Relaxed structures from a DFT study of Ti on Hf's site next to interstitial H in HfZrO4 (Pc)

They can include metastable forms and reference structures, such as a clean host or a free molecule. Learned potentials proposed many of the starting structures, and made any amorphous part.

A periodic cell (HHf23O96TiZr24, charge -2, net moment 1 μB), relaxed in DD-r2SCAN (20.5% exact exchange):
145
Lattice="-5.2573 -10.0683 5.0593 -5.2122 5.0342 -10.1186 5.2723 -5.0342 -10.1186" pbc="T T T"
Zr -0.125 -1.231 -17.735
O -1.425 -5.019 -16.46
O -1.316 0.129 -16.422
O -0.908 -2.545 -16.308
Hf -2.42 -6.216 -15.155
Ti 0.239 -3.843 -15.117
Hf -2.243 -1.222 -15.096
H -0.318 -1.34 -14.656
O -3.816 -5.243 -13.895
O -1.2 -4.819 -13.921
O -3.805 -0.219 -13.942
O -1.269 0.408 -13.849
O -4.516 -7.908 -13.366
O -1.895 -7.201 -13.339
O -4.55 -2.911 -13.307
O 0.717 -2.936 -13.326
O -1.959 -2.12 -13.254
Zr -0.126 -6.185 -12.679
Zr 2.478 -3.847 -12.673
Zr -0.137 -1.162 -12.731
Zr -2.745 -8.904 -12.632
Zr -5.374 -6.225 -12.633
Zr -2.754 -3.885 -12.634
Zr -2.771 1.189 -12.649
O -4 -10.279 -11.39
O -1.374 -9.883 -11.36
O -3.993 -5.229 -11.363
O 1.243 -5.214 -11.392
O -1.372 -4.858 -11.375
O 3.886 -4.829 -11.397
O -3.99 -0.189 -11.383
O -1.366 0.188 -11.365
O -3.319 -7.897 -10.823
O -5.933 -7.238 -10.812
O -0.677 -7.214 -10.807
O -3.299 -2.868 -10.793
O 1.954 -2.869 -10.814
O -5.925 -2.175 -10.824
O -0.676 -2.183 -10.818
O -3.305 2.185 -10.834
Hf 2.818 -6.184 -10.174
Hf -2.43 -11.247 -10.117
Hf -5.044 -8.94 -10.105
Hf 0.236 -8.882 -10.072
Hf -2.413 -6.219 -10.114
Hf 0.202 -3.852 -10.126
Hf -5.04 -3.849 -10.107
Hf -2.4 -1.172 -10.123
Hf -5.043 1.166 -10.13
O -3.757 -10.195 -8.85
O -3.796 -5.225 -8.852
O 1.451 -5.216 -8.88
O -6.417 -4.839 -8.856
O -1.177 -4.842 -8.861
O 4.062 -4.844 -8.863
O -3.787 -0.192 -8.858
O -1.149 -9.872 -8.839
O -6.374 0.188 -8.843
O -1.175 0.181 -8.85
O 3.335 -7.198 -8.47
O -4.483 2.192 -8.403
O -1.913 -12.214 -8.302
O -4.525 -7.888 -8.297
O 0.748 -7.884 -8.263
O -1.9 -7.19 -8.305
O -7.191 -7.121 -8.255
O -4.531 -2.883 -8.289
O 0.722 -2.878 -8.3
O -7.138 -2.187 -8.32
O -1.903 -2.164 -8.299
Zr -0.102 -11.215 -7.573
Zr -2.743 -8.874 -7.565
Zr -5.385 -6.217 -7.58
Zr -0.117 -6.2 -7.586
Zr -7.993 -3.857 -7.585
Zr -2.76 -3.855 -7.589
Zr 2.49 -3.88 -7.579
Zr -0.138 -1.186 -7.577
Zr -2.789 1.184 -7.563
Zr -5.374 -1.169 -7.544
Zr 2.606 -8.775 -7.435
O -3.999 -10.263 -6.331
O 1.211 -10.218 -6.28
O -1.39 -9.877 -6.301
O -9.252 -5.225 -6.327
O -3.999 -5.228 -6.308
O 1.244 -5.204 -6.347
O -6.631 -4.853 -6.305
O -1.384 -4.845 -6.316
O -4.017 -0.155 -6.309
O -1.385 0.194 -6.318
O -0.692 -12.236 -5.756
O -3.325 -7.891 -5.752
O -5.933 -7.216 -5.751
O -0.717 -7.212 -5.769
O -8.577 -2.852 -5.786
O -3.323 -2.851 -5.772
O 1.93 -2.855 -5.768
O -0.7 -2.181 -5.767
O -3.375 2.224 -5.791
O 1.876 -7.861 -5.661
O -5.949 -2.228 -5.741
Hf 0.186 -13.933 -5.064
Hf -2.442 -11.246 -5.061
Hf -5.064 -8.923 -5.066
Hf -7.678 -6.217 -5.052
Hf -2.437 -6.201 -5.057
Hf 0.197 -3.886 -5.073
Hf -2.461 -1.151 -5.069
Hf 0.162 -8.892 -5.032
Hf -5.055 -3.876 -5.047
O -3.82 -10.26 -3.799
O -1.217 -9.891 -3.782
O -9.047 -5.205 -3.817
O -3.814 -5.231 -3.78
O -6.433 -4.852 -3.786
O -1.203 -4.842 -3.801
O -3.829 -0.214 -3.798
O -1.206 0.197 -3.815
O -1.925 -7.2 -3.255
O 0.691 -2.869 -3.275
O -1.935 -2.153 -3.258
O -1.928 -12.238 -3.236
O -4.548 -7.914 -3.236
O -7.159 -7.193 -3.236
O -4.551 -2.877 -3.248
Zr -2.777 -8.887 -2.52
Zr -5.393 -6.215 -2.512
Zr -0.15 -6.215 -2.533
Zr -2.778 -3.844 -2.523
Zr -0.156 -1.173 -2.548
O -4.019 -10.251 -1.256
O -1.406 -4.849 -1.255
O -1.403 -9.889 -1.246
O -4.026 -5.214 -1.231
O -0.715 -2.188 -0.772
O -3.338 -7.869 -0.709
O -5.97 -7.218 -0.704
O -3.345 -2.835 -0.744
Hf -2.446 -11.245 0.016
Hf -5.068 -8.89 0
Hf -2.447 -6.181 0.041
O -3.839 -10.236 1.25
O -3.781 -5.184 1.306
O -4.559 -7.89 1.804

A periodic cell (HHf23O96TiZr24, charge +1), relaxed in r2SCAN:
145
Lattice="-5.2808 -10.1022 5.078 -5.2348 5.0511 -10.1561 5.2962 -5.0511 -10.1561" pbc="T T T"
Zr -0.091 -1.177 -17.772
O -1.376 -4.87 -16.475
O -1.338 0.181 -16.495
O -0.622 -2.197 -15.937
Hf -2.429 -6.241 -15.226
Hf 0.156 -3.898 -15.192
Hf -2.401 -1.173 -15.23
O -3.803 -5.244 -13.963
O -1.175 -4.874 -13.958
O -3.782 -0.181 -13.974
O -1.133 0.174 -13.969
O -4.539 -7.943 -13.416
O -1.904 -7.224 -13.408
O -4.54 -2.882 -13.419
O 0.705 -2.907 -13.383
O -1.903 -2.176 -13.42
Zr -2.761 -8.926 -12.689
Zr -5.387 -6.239 -12.687
Zr -0.114 -6.24 -12.681
Zr -2.764 -3.871 -12.688
Zr 2.517 -3.833 -12.677
Zr -0.109 -1.195 -12.689
Zr -2.745 1.183 -12.687
O -3.955 -10.331 -11.396
O -1.398 -9.912 -11.355
O -4.017 -5.239 -11.409
O 1.262 -5.234 -11.413
O -1.379 -4.861 -11.411
O 3.891 -4.861 -11.416
O -4.015 -0.186 -11.422
O -1.375 0.182 -11.416
O -3.323 -7.908 -10.872
O -5.954 -7.253 -10.863
O -0.687 -7.239 -10.864
O -3.331 -2.865 -10.869
O 1.94 -2.849 -10.863
O -5.964 -2.194 -10.868
O -0.691 -2.193 -10.866
O -3.314 2.176 -10.838
Hf -5.04 -8.941 -10.165
Hf 0.23 -8.904 -10.152
Hf -2.432 -6.22 -10.156
Hf 2.844 -6.217 -10.152
Hf 0.202 -3.882 -10.156
Hf -2.429 -1.192 -10.175
Hf -5.074 1.174 -10.162
Ti -2.337 -11.079 -10.087
Hf -5.072 -3.878 -10.15
O -3.735 -10.304 -8.93
O -1.196 -9.908 -8.91
O -3.817 -5.244 -8.886
O 1.452 -5.236 -8.888
O -6.447 -4.865 -8.879
O -1.184 -4.855 -8.888
O 4.084 -4.859 -8.891
O -3.825 -0.215 -8.913
O -6.443 0.19 -8.876
O -1.192 0.188 -8.899
O -1.942 -12.228 -8.401
O -4.553 -7.956 -8.336
O 0.712 -7.935 -8.331
O -7.185 -7.217 -8.332
O -1.918 -7.212 -8.339
O 3.358 -7.218 -8.331
O -4.558 -2.883 -8.336
O 0.712 -2.878 -8.336
O -7.184 -2.166 -8.332
O -1.924 -2.156 -8.333
O -4.535 2.156 -8.309
Zr -2.759 1.139 -7.721
Zr -0.139 -11.293 -7.625
Zr -2.763 -8.903 -7.605
Zr 2.5 -8.919 -7.607
Zr -5.394 -6.241 -7.611
Zr -0.133 -6.223 -7.609
Zr -8.024 -3.875 -7.606
Zr -2.772 -3.865 -7.615
Zr 2.504 -3.868 -7.613
Zr -5.402 -1.187 -7.597
Zr -0.13 -1.189 -7.612
O -4.023 -10.284 -6.351
O 1.233 -10.296 -6.334
O -1.387 -9.912 -6.345
O -9.284 -5.249 -6.338
O -4.021 -5.234 -6.331
O 1.25 -5.236 -6.333
O -6.65 -4.861 -6.317
O -1.387 -4.847 -6.33
O -4.026 -0.1 -6.341
O -1.42 0.251 -6.327
O -0.718 -12.308 -5.819
O -3.34 -7.906 -5.78
O 1.944 -7.911 -5.781
O -5.97 -7.244 -5.79
O -0.704 -7.238 -5.79
O -8.604 -2.871 -5.781
O 1.927 -2.856 -5.792
O -3.352 -2.837 -5.797
O -5.965 -2.185 -5.776
O -0.701 -2.164 -5.781
O -3.242 2.269 -5.662
H -2.489 1.758 -5.327
Hf 0.186 -13.986 -5.084
Hf -2.44 -11.268 -5.078
Hf -5.075 -8.926 -5.085
Hf 0.19 -8.927 -5.08
Hf -7.706 -6.23 -5.07
Hf -2.441 -6.216 -5.073
Hf -5.079 -3.884 -5.064
Hf 0.195 -3.87 -5.074
Hf -2.446 -1.176 -5.072
O -3.834 -10.287 -3.82
O -1.196 -9.913 -3.815
O -9.1 -5.247 -3.812
O -3.828 -5.239 -3.806
O -6.46 -4.87 -3.773
O -1.19 -4.859 -3.807
O -3.822 -0.169 -3.817
O -1.204 0.219 -3.816
O -1.934 -12.268 -3.267
O -7.198 -7.231 -3.256
O -1.942 -7.216 -3.26
O -4.561 -2.879 -3.257
O 0.701 -2.878 -3.254
O -1.935 -2.159 -3.268
O -4.586 -7.939 -3.245
Zr -2.784 -8.919 -2.54
Zr -5.429 -6.253 -2.497
Zr -0.15 -6.237 -2.536
Zr -2.78 -3.87 -2.538
Zr -0.153 -1.173 -2.544
O -4.048 -10.279 -1.259
O -1.416 -9.916 -1.253
O -4.046 -5.226 -1.255
O -1.409 -4.858 -1.249
O -3.376 -7.884 -0.72
O -3.346 -2.852 -0.708
O -0.714 -2.186 -0.709
O -6.04 -7.185 -0.626
Hf -2.458 -11.281 0.004
Hf -5.073 -8.908 0.009
Hf -2.456 -6.218 0.009
O -3.848 -10.282 1.26
O -3.849 -5.238 1.27
O -4.577 -7.938 1.83

A periodic cell (HHf23O96TiZr24, net moment 1 μB), relaxed in r2SCAN:
145
Lattice="-5.2808 -10.1022 5.078 -5.2348 5.0511 -10.1561 5.2962 -5.0511 -10.1561" pbc="T T T"
Zr -0.089 -1.167 -17.772
O -1.379 -4.871 -16.475
O -1.358 0.173 -16.496
O -0.623 -2.196 -15.933
Hf -2.428 -6.245 -15.221
Hf 0.16 -3.904 -15.199
Hf -2.407 -1.174 -15.232
O -3.799 -5.24 -13.963
O -1.175 -4.877 -13.956
O -3.794 -0.188 -13.975
O -1.167 0.192 -13.974
O -4.534 -7.937 -13.424
O -1.905 -7.227 -13.401
O -4.538 -2.884 -13.414
O 0.707 -2.91 -13.386
O -1.9 -2.172 -13.421
Zr -2.749 -8.947 -12.669
Zr -5.382 -6.248 -12.683
Zr -0.119 -6.246 -12.675
Zr -2.759 -3.869 -12.689
Zr 2.512 -3.839 -12.675
Zr -0.1 -1.174 -12.707
Zr -2.748 1.182 -12.694
O -4.002 -10.279 -11.428
O -1.344 -9.893 -11.396
O -4.014 -5.237 -11.41
O 1.26 -5.237 -11.412
O -1.379 -4.859 -11.409
O 3.89 -4.865 -11.417
O -4.007 -0.187 -11.425
O -1.369 0.187 -11.423
O -3.317 -7.902 -10.862
O -5.955 -7.254 -10.862
O -3.326 -2.864 -10.868
O 1.946 -2.858 -10.851
O -5.952 -2.186 -10.864
O -0.684 -2.191 -10.861
O -0.678 -7.226 -10.844
O -3.315 2.175 -10.842
Hf -5.037 -8.951 -10.158
Hf 0.206 -8.931 -10.157
Hf 2.839 -6.225 -10.152
Hf -5.069 -3.878 -10.154
Hf 0.202 -3.879 -10.156
Hf -2.418 -1.19 -10.181
Hf -5.07 1.174 -10.163
Ti -2.341 -11.137 -10.066
Hf -2.43 -6.223 -10.147
O -3.82 -10.295 -8.878
O -1.186 -9.854 -8.856
O -3.817 -5.232 -8.889
O 1.452 -5.237 -8.889
O -6.448 -4.861 -8.886
O 4.084 -4.856 -8.892
O -1.182 -4.849 -8.885
O -3.824 -0.215 -8.918
O -6.445 0.191 -8.879
O -1.189 0.186 -8.903
O -1.934 -12.233 -8.342
O -4.551 -7.929 -8.34
O 0.719 -7.928 -8.33
O -7.191 -7.211 -8.328
O -1.93 -7.195 -8.32
O 3.354 -7.218 -8.333
O -4.56 -2.883 -8.334
O 0.708 -2.881 -8.329
O -7.186 -2.164 -8.33
O -1.927 -2.156 -8.334
O -4.541 2.154 -8.31
Zr -2.762 1.14 -7.72
Zr -0.152 -11.279 -7.623
Zr -2.771 -8.925 -7.624
Zr 2.493 -8.917 -7.611
Zr -5.395 -6.235 -7.616
Zr -0.139 -6.232 -7.612
Zr -8.032 -3.873 -7.615
Zr -2.77 -3.865 -7.616
Zr 2.5 -3.871 -7.612
Zr -5.405 -1.188 -7.601
Zr -0.132 -1.187 -7.612
O -4.02 -10.289 -6.329
O 1.233 -10.294 -6.334
O -1.392 -9.909 -6.323
O -9.287 -5.247 -6.341
O -4.023 -5.236 -6.334
O 1.242 -5.237 -6.335
O -6.653 -4.856 -6.329
O -1.392 -4.849 -6.328
O -4.034 -0.133 -6.345
O -1.426 0.221 -6.338
O -0.708 -12.298 -5.793
O -3.337 -7.908 -5.777
O 1.942 -7.914 -5.78
O -5.968 -7.242 -5.794
O -0.697 -7.234 -5.778
O -8.6 -2.871 -5.787
O 1.925 -2.86 -5.785
O -3.349 -2.847 -5.792
O -5.966 -2.186 -5.773
O -0.703 -2.173 -5.781
O -3.264 2.213 -5.703
H -2.489 1.741 -5.362
Hf 0.19 -13.981 -5.08
Hf -2.439 -11.271 -5.072
Hf -5.066 -8.92 -5.08
Hf 0.187 -8.931 -5.078
Hf -7.705 -6.226 -5.08
Hf -2.444 -6.222 -5.075
Hf -5.082 -3.888 -5.067
Hf 0.19 -3.875 -5.076
Hf -2.451 -1.18 -5.075
O -3.832 -10.293 -3.809
O -1.193 -9.915 -3.804
O -9.096 -5.252 -3.82
O -3.828 -5.237 -3.81
O -6.465 -4.877 -3.799
O -1.194 -4.858 -3.806
O -3.826 -0.177 -3.818
O -1.206 0.218 -3.822
O -1.938 -12.268 -3.253
O -7.201 -7.237 -3.272
O -1.938 -7.215 -3.255
O -4.566 -2.885 -3.255
O 0.695 -2.882 -3.252
O -1.937 -2.159 -3.264
O -4.573 -7.943 -3.247
Zr -2.781 -8.921 -2.537
Zr -5.435 -6.248 -2.496
Zr -0.148 -6.235 -2.539
Zr -2.783 -3.873 -2.536
Zr -0.155 -1.171 -2.547
O -4.046 -10.285 -1.258
O -1.411 -9.916 -1.251
O -4.021 -5.244 -1.256
O -1.399 -4.855 -1.251
O -3.341 -7.907 -0.704
O -5.998 -7.236 -0.686
O -3.35 -2.858 -0.71
O -0.714 -2.186 -0.708
Hf -2.456 -11.283 0.002
Hf -5.071 -8.905 0.002
Hf -2.454 -6.218 0.005
O -3.846 -10.292 1.264
O -3.851 -5.239 1.266
O -4.579 -7.934 1.824

A periodic cell (HHf23O96TiZr24, charge -2, net moment 1 μB), relaxed in r2SCAN:
145
Lattice="-5.2808 -10.1022 5.078 -5.2348 5.0511 -10.1561 5.2962 -5.0511 -10.1561" pbc="T T T"
Zr -0.123 -1.235 -17.805
O -1.438 -5.038 -16.52
O -1.324 0.129 -16.478
O -0.902 -2.557 -16.367
Hf -2.432 -6.238 -15.213
Ti 0.245 -3.851 -15.17
Hf -2.246 -1.23 -15.151
H -0.323 -1.354 -14.708
O -1.203 -4.83 -13.973
O -3.816 -0.223 -13.995
O -3.829 -5.264 -13.946
O -1.266 0.412 -13.898
O -4.539 -7.937 -13.417
O -1.906 -7.223 -13.389
O 0.718 -2.951 -13.379
O -4.571 -2.921 -13.359
O -1.969 -2.126 -13.301
Zr -0.137 -1.164 -12.779
Zr -2.755 -8.934 -12.682
Zr -5.397 -6.246 -12.683
Zr -0.126 -6.204 -12.731
Zr -2.767 -3.9 -12.683
Zr 2.492 -3.862 -12.723
Zr -2.783 1.193 -12.699
O -4.021 -10.314 -11.43
O -1.383 -9.915 -11.399
O -4.013 -5.246 -11.402
O 1.247 -5.233 -11.43
O -1.38 -4.874 -11.414
O 3.901 -4.845 -11.436
O -4.01 -0.191 -11.422
O -1.374 0.188 -11.404
O -3.334 -7.92 -10.861
O -5.959 -7.265 -10.85
O 1.961 -2.875 -10.855
O -5.951 -2.186 -10.863
O -0.679 -2.194 -10.856
O -3.318 2.195 -10.874
O -0.68 -7.242 -10.845
O -3.313 -2.875 -10.83
Hf -2.439 -11.285 -10.157
Hf -2.422 -6.24 -10.154
Hf 2.832 -6.205 -10.214
Hf 0.205 -3.866 -10.166
Hf -2.409 -1.176 -10.162
Hf -5.063 1.169 -10.171
Hf -5.064 -8.97 -10.146
Hf 0.238 -8.911 -10.112
Hf -5.061 -3.861 -10.146
O -3.772 -10.233 -8.884
O -1.149 -9.903 -8.871
O -3.808 -5.245 -8.885
O 1.462 -5.235 -8.912
O -6.44 -4.853 -8.888
O -1.177 -4.854 -8.894
O 4.085 -4.857 -8.896
O -3.798 -0.197 -8.887
O -6.396 0.192 -8.875
O -1.175 0.184 -8.883
O 3.344 -7.218 -8.499
O -7.173 -2.192 -8.351
O -4.506 2.197 -8.438
O -1.926 -12.253 -8.335
O -4.548 -7.917 -8.329
O 0.747 -7.913 -8.295
O -1.912 -7.211 -8.337
O -7.224 -7.144 -8.288
O -4.556 -2.894 -8.32
O 0.723 -2.89 -8.333
O -1.914 -2.169 -8.331
Zr -0.101 -11.253 -7.604
Zr -2.754 -8.903 -7.595
Zr -5.407 -6.238 -7.611
Zr -0.116 -6.22 -7.618
Zr -8.026 -3.87 -7.616
Zr -2.773 -3.868 -7.62
Zr 2.502 -3.894 -7.608
Zr -5.395 -1.171 -7.573
Zr -0.137 -1.19 -7.608
Zr -2.8 1.189 -7.594
Zr 2.615 -8.806 -7.466
O -4.02 -10.298 -6.351
O 1.244 -5.22 -6.369
O 1.21 -10.253 -6.299
O -1.4 -9.91 -6.321
O -9.296 -5.243 -6.348
O -4.02 -5.245 -6.327
O -6.664 -4.868 -6.325
O -1.394 -4.86 -6.337
O -4.041 -0.149 -6.324
O -1.395 0.194 -6.339
O -0.696 -12.281 -5.776
O -3.34 -7.914 -5.772
O -5.959 -7.244 -5.771
O -0.719 -7.238 -5.789
O -8.616 -2.859 -5.807
O -3.339 -2.855 -5.793
O 1.938 -2.862 -5.787
O -5.975 -2.237 -5.758
O -0.703 -2.191 -5.787
O -3.387 2.235 -5.813
O 1.888 -7.886 -5.68
Hf 0.188 -13.981 -5.085
Hf -2.452 -11.285 -5.082
Hf -5.085 -8.953 -5.087
Hf 0.163 -8.921 -5.053
Hf -7.71 -6.238 -5.073
Hf -2.446 -6.221 -5.078
Hf -5.077 -3.888 -5.067
Hf 0.199 -3.9 -5.094
Hf -2.47 -1.155 -5.09
O -3.832 -10.296 -3.814
O -1.217 -9.922 -3.796
O -3.826 -5.251 -3.793
O -9.081 -5.224 -3.831
O -6.456 -4.865 -3.8
O -1.203 -4.856 -3.815
O -3.84 -0.222 -3.809
O -1.206 0.2 -3.829
O -1.936 -7.222 -3.268
O -4.575 -2.889 -3.259
O 0.691 -2.881 -3.288
O -1.946 -2.159 -3.272
O -1.941 -12.277 -3.249
O -4.571 -7.942 -3.249
O -7.194 -7.214 -3.249
Zr -0.155 -1.178 -2.56
Zr -2.788 -8.917 -2.532
Zr -5.415 -6.235 -2.524
Zr -0.149 -6.235 -2.546
Zr -2.79 -3.857 -2.535
O -4.04 -10.286 -1.258
O -1.415 -4.866 -1.256
O -1.413 -9.921 -1.247
O -4.047 -5.233 -1.231
O -0.719 -2.199 -0.773
O -3.353 -7.893 -0.709
O -5.997 -7.245 -0.705
O -3.359 -2.842 -0.744
Hf -2.455 -11.283 0.014
Hf -5.089 -8.92 -0.004
Hf -2.457 -6.202 0.039
O -3.852 -10.273 1.254
O -3.791 -5.203 1.313
O -4.584 -7.918 1.81
